Relaxed point defects in HgAl4Mg9Se16 (C2)

Each is one defect in a periodic cell, named by the atoms that it adds and removes. Nearby atoms may have rearranged, and its site needn't be the most stable one. Unless it was free, the lattice is the bulk crystal's, which may come from another functional.

One Al vacancy (Al11Hg3Mg27Se48, charge -2, atomic moments summing to 0.6 μB), relaxed in r2SCAN:
89
Lattice="6.6328 -8.6489 -0.1343 6.6328 8.6489 -0.1343 -3.0649 0 20.5047" pbc="T T T"
Hg 6.938 2.758 -0.078
Hg 6.621 -8.561 0.142
Se 8.648 -4.378 0.486
Se 8.825 1.109 0.641
Se 2.085 -1.473 0.66
Al 10.52 -2.938 0.92
Al 3.931 0.024 1.099
Se 5.192 -7.052 1.697
Se 5.805 4.443 1.817
Se 5.815 -1.257 1.887
Se 9.781 -1.502 2.731
Se 3.074 -4.081 2.896
Se 3.163 1.521 2.855
Al 11.602 -0.019 3.302
Al 4.951 -2.914 3.473
Al 5.075 2.868 3.463
Se 6.873 -4.28 3.963
Se 6.969 1.584 4.035
Se 6.899 7.36 3.97
Mg 8.907 -2.95 4.617
Mg 9.009 3.05 4.553
Mg 2.356 -0.005 4.746
Se 10.922 1.353 5.247
Se 4.395 -1.456 5.442
Se 4.345 4.233 5.391
Mg 6.313 -5.758 5.919
Mg 6.364 5.814 5.911
Mg 6.392 0.077 5.972
Se 8.345 -1.473 6.673
Se 8.335 4.351 6.72
Se 1.701 1.438 6.805
Mg 10.357 -0.055 7.304
Mg 3.734 -2.901 7.447
Mg 3.735 2.821 7.449
Se 5.721 -4.402 8.062
Se 5.748 1.399 8.112
Se 5.729 7.141 8.067
Mg 7.716 -2.92 8.679
Mg 7.737 2.894 8.717
Mg 1.091 -0.018 8.815
Se 9.732 1.389 9.348
Se 3.102 -1.465 9.498
Se 3.102 4.277 9.478
Mg 5.114 -5.812 10.094
Mg 5.119 -0.028 10.129
Mg 5.112 5.734 10.107
Se 7.13 -1.487 10.745
Se 7.121 4.301 10.788
Se 0.492 1.393 10.895
Mg 9.134 -0.025 11.411
Mg 2.506 2.857 11.54
Mg 2.495 -2.875 11.562
Se 4.502 -4.373 12.117
Se 4.497 1.372 12.18
Se 4.499 7.135 12.163
Mg 6.507 -2.933 12.767
Mg 6.485 2.852 12.806
Mg -0.131 -0.056 12.926
Se 8.504 1.439 13.418
Se 1.876 -1.458 13.605
Se 1.898 4.322 13.554
Mg 3.869 -5.713 14.223
Mg 3.873 0.021 14.306
Mg 3.887 5.805 14.304
Se 5.902 -1.532 14.833
Se 5.9 4.246 14.891
Se -0.765 1.393 14.954
Mg 7.865 0.052 15.506
Mg 1.262 2.902 15.617
Mg 1.263 -2.861 15.73
Se 3.324 -4.244 16.186
Se 3.298 1.544 16.236
Se 3.271 7.333 16.223
Al 5.183 -2.912 16.758
Al 5.168 2.883 16.819
Al -1.515 0.064 16.898
Se 7.068 -4.274 17.381
Se 7.045 1.498 17.432
Se 0.372 -1.261 17.49
Se 4.424 -1.304 18.339
Se 4.393 -7.027 18.419
Se 4.372 4.511 18.382
Al -0.313 -2.818 19.232
Al 6.327 -0.077 19.166
Al -0.33 2.895 19.296
Se 1.372 -4.357 19.515
Se 8.162 -1.596 19.55
Se 1.524 1.406 19.736
Hg 3.302 -2.908 20.277

One interstitial Se atom (Al12Hg3Mg27Se49, charge -2), loosely relaxed in r2SCAN:
91
Lattice="6.6328 -8.6489 -0.1343 6.6328 8.6489 -0.1343 -3.0649 0 20.5047" pbc="T T T"
Hg 13.217 -0.032 -0.206
Hg 6.623 -2.96 -0.123
Se 8.71 1.314 0.5
Se 8.702 -4.468 0.587
Se 2.032 -1.653 0.619
Al 10.5 -2.884 1.018
Al 3.856 -0.123 1.027
Al 10.512 2.871 0.993
Se 5.828 4.467 1.679
Se 5.768 -1.352 1.815
Se 5.763 -7.077 1.901
Se 3.121 1.383 2.694
Se 9.731 -1.423 2.767
Se 3.157 -4.3 2.874
Al 5.085 2.744 3.215
Al 11.597 -0.039 3.423
Al 5.034 -2.896 3.545
Se 6.954 1.432 3.757
Se 6.933 -4.164 4.088
Se 6.81 7.262 4.074
Mg 2.175 0.073 4.749
Mg 8.84 2.872 4.669
Mg 8.959 -2.755 4.959
Se 4.381 4.004 5.001
Se 4.176 -1.473 5.33
Se 10.893 1.349 5.293
Mg 5.972 0.396 5.881
Mg 6.293 -5.729 6.006
Mg 6.071 5.862 6.172
Se 7.855 -0.979 6.628
Se 8.253 4.382 6.661
Se 1.775 1.61 6.769
Mg 3.703 -2.909 7.445
Mg 10.31 -0.225 7.359
Se 3.664 5.799 7.382
Mg 3.645 3.219 7.494
Se 5.758 -4.312 8.081
Se 5.563 1.632 8.111
Se 6.095 7.539 8.266
Mg 7.917 -2.825 8.553
Mg 7.725 2.873 8.662
Mg 1.392 0.293 8.942
Se 9.754 1.432 9.322
Se 3.226 -1.422 9.488
Mg 4.981 5.759 9.85
Se 2.938 4.1 9.922
Mg 5.165 -5.798 10.074
Mg 5.224 0.023 10.062
Se 7.199 -1.455 10.715
Se 7.082 4.349 10.688
Se 0.491 1.443 11.076
Mg 9.191 -0.004 11.361
Mg 2.487 -2.889 11.453
Mg 2.511 2.733 11.892
Se 4.498 -4.367 12.126
Se 4.481 7.08 12.12
Se 4.585 1.27 12.241
Mg 6.545 -2.948 12.672
Mg 6.528 2.848 12.664
Mg -0.174 -0.15 12.898
Se 8.548 1.453 13.399
Se 1.89 -1.5 13.557
Se 1.844 4.33 13.762
Mg 3.917 -5.735 14.214
Mg 3.882 5.795 14.239
Mg 3.91 -0.08 14.281
Se 5.899 4.198 14.8
Se 5.93 -1.607 14.85
Se -0.741 1.303 15.005
Mg 7.914 0 15.408
Mg 1.28 -2.928 15.577
Mg 1.248 2.833 15.706
Se 3.313 -4.298 16.235
Se 3.301 1.443 16.226
Se 3.289 7.271 16.24
Al 5.183 -2.95 16.745
Al 5.172 2.806 16.666
Al -1.477 -0.046 16.892
Se 7.056 1.456 17.344
Se 7.043 -4.314 17.464
Se 0.411 -1.447 17.497
Se 4.398 4.423 18.265
Se 4.389 -7.102 18.405
Se 4.4 -1.342 18.361
Al 6.287 -0.016 19.101
Al -0.357 -2.955 19.216
Al -0.353 2.837 19.321
Se 8.066 -1.562 19.574
Se 1.448 1.26 19.632
Se 1.451 -4.493 19.674
Hg 3.553 2.823 20.263

One interstitial Se atom (Al12Hg3Mg27Se49, charge -1, atomic moments summing to 0.6 μB), relaxed in r2SCAN:
91
Lattice="6.6328 -8.6489 -0.1343 6.6328 8.6489 -0.1343 -3.0649 0 20.5047" pbc="T T T"
Hg 13.237 -0.021 -0.253
Hg 6.632 -2.945 -0.133
Se 8.724 1.3 0.512
Se 8.739 -4.462 0.551
Se 2.056 -1.617 0.63
Al 10.572 -2.913 0.876
Al 3.867 -0.082 1.038
Al 10.514 2.86 0.991
Se 5.856 4.437 1.702
Se 5.751 -1.352 1.829
Se 5.765 -7.108 1.886
Se 9.765 -1.428 2.584
Se 3.159 1.43 2.75
Se 3.072 -4.319 2.849
Al 5.154 2.726 3.259
Al 11.62 -0.079 3.388
Al 4.936 -2.902 3.49
Se 6.968 1.356 3.837
Se 6.758 -4.3 3.968
Se 6.867 7.247 4.008
Mg 9.003 -3.174 4.281
Mg 8.892 2.806 4.65
Mg 2.195 0.08 4.757
Se 4.463 4.043 5.094
Se 10.88 1.244 5.295
Se 4.182 -1.505 5.352
Mg 5.858 0.439 5.943
Mg 6.222 -5.741 6.016
Mg 6.267 5.741 6.008
Se 9.3 -2.591 6.672
Se 8.314 4.249 6.67
Se 1.666 1.563 6.791
Mg 10.262 -0.234 7.41
Mg 3.683 -2.954 7.465
Se 7.606 -0.408 7.487
Mg 3.372 3.423 7.459
Se 5.74 -4.312 8.099
Se 5.322 1.823 8.112
Se 5.853 7.164 8.14
Mg 7.729 2.643 8.628
Mg 7.695 -2.723 8.773
Mg 1.18 0.049 8.836
Se 9.898 1.43 9.421
Se 3.174 -1.444 9.46
Se 3.002 4.411 9.814
Mg 5.187 0.063 9.997
Mg 5.188 5.686 10.139
Mg 5.228 -5.752 10.154
Se 7.226 4.222 10.704
Se 7.112 -1.385 10.935
Se 0.575 1.414 10.94
Mg 9.228 -0.023 11.421
Mg 2.567 -2.923 11.482
Mg 2.568 2.827 11.696
Se 4.567 -4.37 12.204
Se 4.576 1.341 12.183
Se 4.584 7.127 12.198
Mg 6.586 2.801 12.715
Mg 6.559 -2.934 12.84
Mg -0.066 -0.066 12.907
Se 1.949 -1.487 13.544
Se 8.601 1.43 13.46
Se 1.92 4.307 13.69
Mg 3.943 -0.019 14.245
Mg 3.944 -5.741 14.278
Mg 3.94 5.777 14.27
Se 5.955 4.196 14.816
Se 5.942 -1.554 14.929
Se -0.68 1.328 15.017
Mg 7.964 0 15.47
Mg 1.321 -2.901 15.576
Mg 1.32 2.858 15.68
Se 3.349 1.452 16.24
Se 3.326 -4.284 16.276
Se 3.341 7.256 16.255
Al 5.217 2.817 16.684
Al 5.189 -2.934 16.779
Al -1.427 -0.052 16.884
Se 7.072 -4.303 17.442
Se 7.099 1.479 17.386
Se 0.461 -1.434 17.512
Se 4.427 4.438 18.284
Se 4.416 -7.097 18.381
Se 4.411 -1.32 18.395
Al 6.319 -0.019 19.105
Al -0.325 -2.932 19.227
Al -0.328 2.837 19.281
Se 8.13 -1.571 19.472
Se 1.471 1.273 19.644
Se 1.472 -4.484 19.699
Hg 3.596 2.815 20.24

One interstitial Mg atom (Al12Hg3Mg28Se48, charge +2), relaxed in r2SCAN:
91
Lattice="6.6328 -8.6489 -0.1343 6.6328 8.6489 -0.1343 -3.0649 0 20.5047" pbc="T T T"
Se 8.704 -4.289 0.379
Se 8.727 1.338 0.585
Se 2.109 -1.606 0.715
Al 10.589 -2.834 1.043
Al 10.487 2.931 0.954
Al 3.888 -0.026 1.072
Se 5.719 -7.177 1.742
Se 5.808 -1.248 1.901
Se 5.816 4.477 1.871
Mg 7.771 -5.73 2.269
Se 9.791 -1.336 2.743
Se 3.165 -4.271 2.873
Se 3.203 1.442 2.955
Al 5.004 -2.872 3.487
Al 11.708 -0.039 3.453
Al 5.113 2.932 3.562
Se 6.913 1.5 3.99
Se 6.943 7.254 3.993
Se 6.952 -4.186 4.134
Mg 9.05 -2.773 4.734
Mg 8.931 2.891 4.675
Mg 2.316 -0.083 4.913
Se 10.966 1.359 5.278
Se 4.375 -1.569 5.421
Se 4.334 4.24 5.435
Mg 6.354 0.066 6.035
Mg 6.364 5.809 6.039
Mg 6.334 -5.788 6.131
Se 8.328 -1.42 6.73
Se 8.336 4.311 6.698
Se 1.719 1.423 6.855
Mg 10.354 -0.037 7.419
Mg 3.712 -2.956 7.548
Mg 3.725 2.834 7.557
Se 5.731 -4.374 8.136
Se 5.721 1.386 8.118
Se 5.721 7.155 8.108
Mg 7.722 -2.883 8.775
Mg 7.712 2.875 8.758
Mg 1.082 -0.028 8.912
Se 9.729 1.432 9.387
Se 3.099 -1.472 9.513
Se 3.095 4.309 9.516
Mg 5.11 -5.798 10.19
Mg 5.106 -0.031 10.17
Mg 5.109 5.74 10.167
Se 7.125 -1.45 10.799
Se 7.122 4.307 10.792
Se 0.497 1.421 10.929
Mg 9.139 -0.002 11.447
Mg 2.503 -2.898 11.577
Mg 2.51 2.873 11.573
Se 4.499 -4.368 12.206
Se 4.498 1.391 12.196
Se 4.497 7.161 12.194
Mg 6.506 -2.924 12.79
Mg 6.501 2.839 12.79
Mg -0.124 -0.055 12.918
Se 8.521 1.453 13.467
Se 1.893 -1.441 13.599
Se 1.896 4.338 13.585
Mg 3.872 -5.72 14.292
Mg 3.876 0.041 14.288
Mg 3.88 5.809 14.286
Se 5.904 -1.516 14.881
Se 5.9 4.249 14.884
Se -0.731 1.369 14.997
Mg 7.917 0.026 15.488
Mg 1.287 -2.865 15.622
Mg 1.295 2.9 15.594
Se 3.3 -4.255 16.306
Se 3.293 1.512 16.291
Se 3.299 7.283 16.293
Al 5.179 -2.912 16.724
Al 5.162 2.865 16.734
Al -1.455 -0.019 16.84
Se 7.086 -4.255 17.403
Se 7.07 1.528 17.418
Se 0.438 -1.359 17.553
Se 4.389 -7.03 18.346
Se 4.428 -1.243 18.342
Se 4.381 4.499 18.367
Al 6.31 0.052 19.138
Al -0.34 -2.882 19.229
Al -0.302 2.852 19.189
Se 8.078 -1.565 19.577
Se 1.472 -4.449 19.662
Se 1.491 1.337 19.729
Hg 3.661 8.45 20.1
Hg 3.347 -2.678 20.219
Hg 3.61 2.907 20.331

One interstitial Mg atom (Al12Hg3Mg28Se48, charge +1, atomic moments summing to 0.6 μB), loosely relaxed in r2SCAN:
91
Lattice="6.6328 -8.6489 -0.1343 6.6328 8.6489 -0.1343 -3.0649 0 20.5047" pbc="T T T"
Se 8.809 -4.336 0.352
Se 8.673 1.263 0.58
Se 2.109 -1.599 0.73
Al 10.39 2.907 0.95
Al 10.618 -2.85 1.026
Al 3.893 -0.037 1.109
Se 5.666 -7.171 1.747
Se 5.864 4.486 1.879
Se 5.758 -1.148 2.067
Mg 7.737 -5.695 2.233
Se 9.811 -1.353 2.745
Se 3.127 -4.267 2.896
Se 3.178 1.478 2.975
Al 11.708 -0.037 3.446
Al 4.957 -2.841 3.495
Al 5.108 2.95 3.551
Se 6.915 1.544 4.041
Se 6.95 7.268 4.011
Se 6.927 -4.161 4.143
Mg 9.042 -2.777 4.722
Mg 8.94 2.914 4.696
Mg 2.337 -0.076 4.908
Se 10.958 1.352 5.292
Se 4.336 4.254 5.44
Se 4.35 -1.59 5.491
Mg 6.338 0.049 6.022
Mg 6.369 5.808 6.03
Mg 6.336 -5.79 6.109
Se 8.326 -1.422 6.722
Se 8.333 4.315 6.729
Se 1.724 1.426 6.86
Mg 10.359 -0.049 7.41
Mg 3.738 2.833 7.541
Mg 3.708 -2.962 7.585
Se 5.741 -4.382 8.129
Se 5.727 1.379 8.115
Se 5.729 7.149 8.109
Mg 7.734 -2.891 8.758
Mg 7.714 2.865 8.764
Mg 1.091 -0.029 8.902
Se 9.735 1.422 9.38
Se 3.101 -1.468 9.539
Se 3.108 4.303 9.507
Mg 5.119 -5.808 10.176
Mg 5.115 -0.028 10.171
Mg 5.12 5.736 10.164
Se 7.14 -1.45 10.769
Se 7.128 4.301 10.795
Se 0.506 1.416 10.92
Mg 9.146 -0.003 11.448
Mg 2.506 -2.901 11.596
Mg 2.521 2.866 11.568
Se 4.506 -4.382 12.185
Se 4.506 1.387 12.196
Se 4.504 7.157 12.185
Mg 6.516 -2.931 12.755
Mg 6.502 2.842 12.805
Mg -0.117 -0.055 12.92
Se 8.529 1.458 13.454
Se 1.894 -1.441 13.604
Se 1.902 4.339 13.559
Mg 3.883 -5.718 14.298
Mg 3.891 0.031 14.304
Mg 3.88 5.812 14.292
Se 5.924 -1.532 14.82
Se 5.9 4.262 14.882
Se -0.726 1.361 14.991
Mg 7.894 0.03 15.48
Mg 1.292 -2.862 15.647
Mg 1.284 2.918 15.584
Se 3.32 -4.239 16.284
Se 3.285 1.542 16.257
Se 3.289 7.3 16.275
Al 5.201 -2.883 16.722
Al 5.157 2.88 16.747
Al -1.451 -0.023 16.856
Se 7.106 -4.251 17.387
Se 7.084 1.557 17.389
Se 0.415 -1.385 17.569
Se 4.46 -1.19 18.229
Se 4.428 -7.021 18.344
Se 4.321 4.511 18.359
Al 6.296 0.045 19.084
Al -0.234 2.822 19.181
Al -0.367 -2.915 19.264
Se 8.069 -1.559 19.569
Se 1.345 -4.523 19.683
Se 1.531 1.275 19.729
Hg 3.653 8.46 20.104
Hg 3.368 -2.67 20.268
Hg 3.615 2.884 20.318

One interstitial Hg atom (Al12Hg4Mg27Se48, charge +2), relaxed in r2SCAN:
91
Lattice="6.6328 -8.6489 -0.1343 6.6328 8.6489 -0.1343 -3.0649 0 20.5047" pbc="T T T"
Se 8.698 -4.254 0.311
Se 8.692 1.329 0.574
Se 2.1 -1.619 0.708
Al 10.449 2.926 0.944
Al 10.584 -2.841 1.035
Al 3.884 -0.041 1.064
Se 5.63 -7.256 1.687
Se 5.8 -1.266 1.894
Se 5.808 4.47 1.865
Hg 7.713 -5.746 2.272
Se 9.77 -1.36 2.742
Se 3.155 -4.277 2.87
Se 3.258 1.398 2.972
Al 4.979 -2.864 3.496
Al 11.682 -0.062 3.458
Al 5.126 2.924 3.564
Se 6.93 1.493 3.989
Se 6.933 7.252 3.988
Se 6.907 -4.142 4.232
Mg 9.057 -2.788 4.743
Mg 8.938 2.887 4.68
Mg 2.296 -0.075 4.919
Se 10.963 1.348 5.28
Se 4.356 -1.559 5.43
Se 4.344 4.232 5.435
Mg 6.354 0.059 6.032
Mg 6.37 5.806 6.038
Mg 6.321 -5.808 6.163
Se 8.332 -1.422 6.733
Se 8.341 4.308 6.7
Se 1.72 1.425 6.866
Mg 10.356 -0.043 7.424
Mg 3.714 -2.955 7.552
Mg 3.734 2.831 7.558
Se 5.729 1.382 8.116
Se 5.729 7.154 8.106
Se 5.727 -4.374 8.155
Mg 7.726 -2.886 8.776
Mg 7.718 2.871 8.758
Mg 1.088 -0.03 8.917
Se 9.734 1.429 9.39
Se 3.104 -1.472 9.518
Se 3.103 4.309 9.514
Mg 5.111 -5.801 10.201
Mg 5.114 -0.033 10.168
Mg 5.117 5.738 10.164
Se 7.13 -1.454 10.8
Se 7.128 4.304 10.79
Se 0.502 1.421 10.931
Mg 9.142 -0.007 11.447
Mg 2.508 -2.9 11.577
Mg 2.516 2.872 11.568
Se 4.5 -4.371 12.213
Se 4.502 1.389 12.193
Se 4.502 7.157 12.19
Mg 6.508 -2.928 12.788
Mg 6.505 2.836 12.787
Mg -0.12 -0.06 12.914
Se 8.521 1.446 13.467
Se 1.895 -1.445 13.597
Se 1.897 4.334 13.578
Mg 3.869 -5.727 14.293
Mg 3.877 0.037 14.282
Mg 3.881 5.803 14.278
Se 5.899 -1.523 14.878
Se 5.897 4.243 14.88
Se -0.734 1.362 14.989
Mg 7.911 0.018 15.485
Mg 1.282 -2.87 15.616
Mg 1.291 2.894 15.581
Se 3.289 -4.263 16.304
Se 3.285 1.505 16.283
Se 3.293 7.274 16.284
Al 5.168 -2.919 16.719
Al 5.153 2.858 16.727
Al -1.461 -0.027 16.827
Se 7.075 -4.267 17.386
Se 7.059 1.519 17.414
Se 0.427 -1.369 17.546
Se 4.372 -7.04 18.33
Se 4.407 -1.246 18.326
Se 4.367 4.49 18.358
Al 6.289 0.044 19.13
Al -0.354 -2.893 19.219
Al -0.317 2.837 19.169
Se 8.057 -1.577 19.56
Se 1.452 -4.463 19.654
Se 1.472 1.325 19.718
Hg 3.663 8.404 20.044
Hg 3.312 -2.678 20.201
Hg 3.58 2.899 20.32

One interstitial Hg atom (Al12Hg4Mg27Se48, charge +1, atomic moments summing to 0.6 μB), relaxed in r2SCAN:
91
Lattice="6.6328 -8.6489 -0.1343 6.6328 8.6489 -0.1343 -3.0649 0 20.5047" pbc="T T T"
Se 8.75 -4.273 0.312
Se 8.633 1.331 0.55
Se 2.1 -1.575 0.692
Al 10.403 2.913 0.944
Al 10.579 -2.84 0.989
Al 3.938 -0.054 1.05
Se 5.526 -7.271 1.699
Se 5.824 -1.312 1.877
Se 5.806 4.475 1.861
Hg 7.736 -5.783 2.427
Se 9.732 -1.416 2.737
Se 3.141 -4.259 2.872
Se 3.411 1.327 2.96
Al 11.621 -0.074 3.423
Al 4.951 -2.827 3.537
Al 5.177 2.889 3.553
Se 7.012 1.504 4.017
Se 6.905 7.282 3.992
Se 6.819 -4.037 4.357
Mg 9.029 -2.823 4.746
Mg 8.989 2.911 4.7
Mg 2.266 -0.007 4.873
Se 10.977 1.34 5.288
Se 4.362 4.22 5.417
Se 4.289 -1.505 5.459
Mg 6.357 0.039 6.008
Mg 6.368 5.807 6.02
Mg 6.309 -5.781 6.158
Se 8.354 -1.412 6.749
Se 8.345 4.324 6.72
Se 1.705 1.442 6.874
Mg 10.369 -0.034 7.422
Mg 3.727 -2.942 7.549
Mg 3.744 2.824 7.526
Se 5.738 1.374 8.108
Se 5.737 7.149 8.108
Se 5.718 -4.378 8.192
Mg 7.724 2.863 8.75
Mg 7.731 -2.894 8.757
Mg 1.095 -0.031 8.903
Se 9.74 1.426 9.403
Se 3.106 -1.473 9.532
Se 3.111 4.297 9.498
Mg 5.113 -5.805 10.216
Mg 5.122 -0.035 10.157
Mg 5.121 5.728 10.152
Se 7.136 -1.46 10.793
Se 7.131 4.295 10.791
Se 0.505 1.41 10.931
Mg 9.144 -0.013 11.448
Mg 2.522 2.864 11.548
Mg 2.51 -2.907 11.579
Se 4.501 -4.375 12.226
Se 4.506 1.384 12.186
Se 4.505 7.147 12.182
Mg 6.511 -2.926 12.782
Mg 6.505 2.833 12.789
Mg -0.119 -0.069 12.91
Se 8.523 1.445 13.465
Se 1.905 4.333 13.549
Se 1.896 -1.45 13.596
Mg 3.872 -5.731 14.305
Mg 3.88 0.036 14.28
Mg 3.882 5.8 14.277
Se 5.9 -1.519 14.862
Se 5.896 4.241 14.875
Se -0.736 1.35 14.976
Mg 7.902 0.024 15.491
Mg 1.276 -2.869 15.623
Mg 1.285 2.893 15.55
Se 3.291 -4.251 16.293
Se 3.283 1.518 16.259
Se 3.287 7.279 16.263
Al 5.172 -2.906 16.723
Al 5.15 2.865 16.74
Al -1.468 -0.026 16.836
Se 7.084 -4.267 17.33
Se 7.048 1.515 17.413
Se 0.413 -1.377 17.538
Se 4.39 -7.031 18.314
Se 4.394 -1.255 18.321
Se 4.361 4.494 18.354
Al 6.277 0.028 19.133
Al -0.365 -2.888 19.236
Al -0.31 2.87 19.159
Se 8.073 -1.564 19.529
Se 1.429 -4.454 19.672
Se 1.459 1.322 19.677
Hg 3.626 8.499 20.128
Hg 3.412 -2.775 20.253
Hg 3.535 2.892 20.326

One interstitial Al atom (Al13Hg3Mg27Se48, charge +3), relaxed in r2SCAN:
91
Lattice="6.6328 -8.6489 -0.1343 6.6328 8.6489 -0.1343 -3.0649 0 20.5047" pbc="T T T"
Se 8.6 -4.338 0.438
Se 8.775 1.343 0.606
Se 2.076 -1.652 0.715
Al 10.512 2.968 0.923
Al 3.811 -0.032 1.043
Al 10.576 -2.834 1.079
Se 5.849 -7.107 1.723
Se 5.758 -1.203 1.892
Se 5.789 4.462 1.858
Al 7.773 -5.707 2.25
Se 9.821 -1.291 2.748
Se 3.179 -4.285 2.861
Se 3.067 1.508 2.959
Al 4.995 -2.869 3.443
Al 11.764 -0.033 3.482
Al 5.089 2.976 3.583
Se 7.031 -4.242 4.034
Se 6.853 1.495 3.968
Se 6.965 7.222 3.977
Mg 9.112 -2.747 4.737
Mg 8.902 2.868 4.658
Mg 2.311 -0.118 4.949
Se 10.973 1.367 5.26
Se 4.405 -1.598 5.396
Se 4.339 4.245 5.465
Mg 6.354 0.07 6.047
Mg 6.359 -5.828 6.145
Mg 6.384 5.804 6.061
Se 8.324 -1.429 6.71
Se 8.345 4.289 6.68
Se 1.741 1.405 6.865
Mg 10.355 -0.047 7.422
Mg 3.717 -2.978 7.547
Mg 3.734 2.826 7.598
Se 5.753 -4.377 8.104
Se 5.729 1.376 8.123
Se 5.725 7.154 8.105
Mg 7.733 -2.883 8.785
Mg 7.718 2.869 8.764
Mg 1.088 -0.04 8.933
Se 9.737 1.429 9.376
Se 3.108 -1.487 9.499
Se 3.098 4.311 9.532
Mg 5.12 -5.8 10.177
Mg 5.108 -0.044 10.179
Mg 5.116 5.739 10.176
Se 7.131 -1.456 10.803
Se 7.123 4.3 10.788
Se 0.501 1.421 10.929
Mg 9.144 -0.004 11.445
Mg 2.504 -2.905 11.572
Mg 2.509 2.87 11.591
Se 4.501 -4.374 12.192
Se 4.493 1.38 12.201
Se 4.497 7.159 12.198
Mg 6.504 -2.933 12.79
Mg 6.498 2.828 12.783
Mg -0.124 -0.057 12.915
Se 8.516 1.444 13.468
Se 1.885 -1.453 13.595
Se 1.883 4.326 13.608
Mg 3.861 -5.721 14.275
Mg 3.862 0.028 14.285
Mg 3.87 5.798 14.278
Se 5.891 -1.531 14.893
Se 5.885 4.233 14.884
Se -0.74 1.372 14.996
Mg 7.909 0.01 15.478
Mg 1.272 -2.878 15.608
Mg 1.283 2.895 15.618
Se 3.281 -4.271 16.308
Se 3.271 1.485 16.305
Se 3.284 7.261 16.301
Al 5.154 -2.928 16.719
Al 5.14 2.84 16.715
Al -1.473 -0.032 16.807
Se 7.059 1.517 17.417
Se 7.049 -4.27 17.459
Se 0.419 -1.363 17.547
Se 4.336 -7.05 18.327
Se 4.423 -1.243 18.348
Se 4.346 4.481 18.353
Al 6.305 0.054 19.137
Al -0.374 -2.896 19.193
Al -0.354 2.798 19.183
Se 1.46 -4.454 19.612
Se 8.043 -1.594 19.596
Se 1.468 1.338 19.748
Hg 3.667 8.373 20.012
Hg 3.22 -2.601 20.169
Hg 3.638 2.888 20.316

One interstitial Al atom (Al13Hg3Mg27Se48, charge +2, atomic moments summing to 0.4 μB), loosely relaxed in r2SCAN:
91
Lattice="6.6328 -8.6489 -0.1343 6.6328 8.6489 -0.1343 -3.0649 0 20.5047" pbc="T T T"
Se 8.584 -4.474 0.597
Se 8.699 1.344 0.585
Se 2.116 -1.609 0.686
Al 10.449 2.962 0.927
Al 3.94 -0.054 0.997
Al 10.526 -2.901 1.108
Se 5.728 -7.107 1.687
Se 5.835 -1.255 1.846
Se 5.815 4.471 1.848
Al 7.733 -5.872 2.602
Se 9.807 -1.319 2.756
Se 3.164 -4.253 2.869
Se 3.349 1.395 2.867
Al 11.747 -0.006 3.427
Al 4.946 -2.773 3.473
Al 5.189 2.903 3.544
Se 6.992 1.491 4.008
Se 6.96 7.27 3.961
Se 6.899 -4.074 4.107
Mg 9.087 -2.776 4.733
Mg 8.982 2.907 4.694
Mg 2.289 0.026 4.851
Se 11.01 1.371 5.263
Se 4.327 -1.494 5.419
Se 4.366 4.22 5.408
Mg 6.376 0.054 6.03
Mg 6.384 5.819 6.01
Mg 6.395 -5.786 6.069
Se 8.351 -1.436 6.73
Se 8.353 4.326 6.697
Se 1.752 1.44 6.873
Mg 10.377 -0.038 7.397
Mg 3.729 -2.931 7.529
Mg 3.764 2.839 7.554
Se 5.744 -4.376 8.085
Se 5.752 1.38 8.113
Se 5.742 7.154 8.089
Mg 7.732 2.881 8.75
Mg 7.735 -2.903 8.771
Mg 1.102 -0.022 8.904
Se 9.743 1.426 9.369
Se 3.117 -1.471 9.51
Se 3.114 4.301 9.522
Mg 5.123 -5.791 10.149
Mg 5.122 -0.029 10.165
Mg 5.123 5.748 10.157
Se 7.132 -1.467 10.794
Se 7.129 4.305 10.786
Se 0.498 1.425 10.921
Mg 9.143 -0.007 11.43
Mg 2.507 -2.893 11.568
Mg 2.509 2.873 11.585
Se 4.5 -4.376 12.179
Se 4.498 1.384 12.194
Se 4.499 7.157 12.193
Mg 6.501 -2.934 12.79
Mg 6.498 2.838 12.783
Mg -0.131 -0.042 12.917
Se 8.51 1.439 13.457
Se 1.882 -1.441 13.588
Se 1.874 4.317 13.616
Mg 3.856 -5.721 14.267
Mg 3.866 0.032 14.282
Mg 3.862 5.8 14.28
Se 5.882 -1.542 14.895
Se 5.882 4.237 14.878
Se -0.749 1.376 15.004
Mg 7.889 0.016 15.481
Mg 1.262 -2.869 15.603
Mg 1.266 2.905 15.656
Se 3.263 -4.273 16.288
Se 3.276 1.495 16.285
Se 3.264 7.268 16.286
Al 5.133 -2.929 16.738
Al 5.141 2.852 16.727
Al -1.496 -0.024 16.827
Se 7.038 1.5 17.423
Se 7.005 -4.275 17.489
Se 0.397 -1.367 17.522
Se 4.319 -7.075 18.363
Se 4.388 -1.275 18.369
Se 4.352 4.486 18.351
Al -0.371 -2.888 19.203
Al 6.27 0.037 19.152
Al -0.398 2.807 19.256
Se 1.431 -4.462 19.619
Se 7.994 -1.629 19.612
Se 1.454 1.34 19.654
Hg 3.606 8.344 20.065
Hg 3.327 -2.757 20.229
Hg 3.558 2.881 20.303
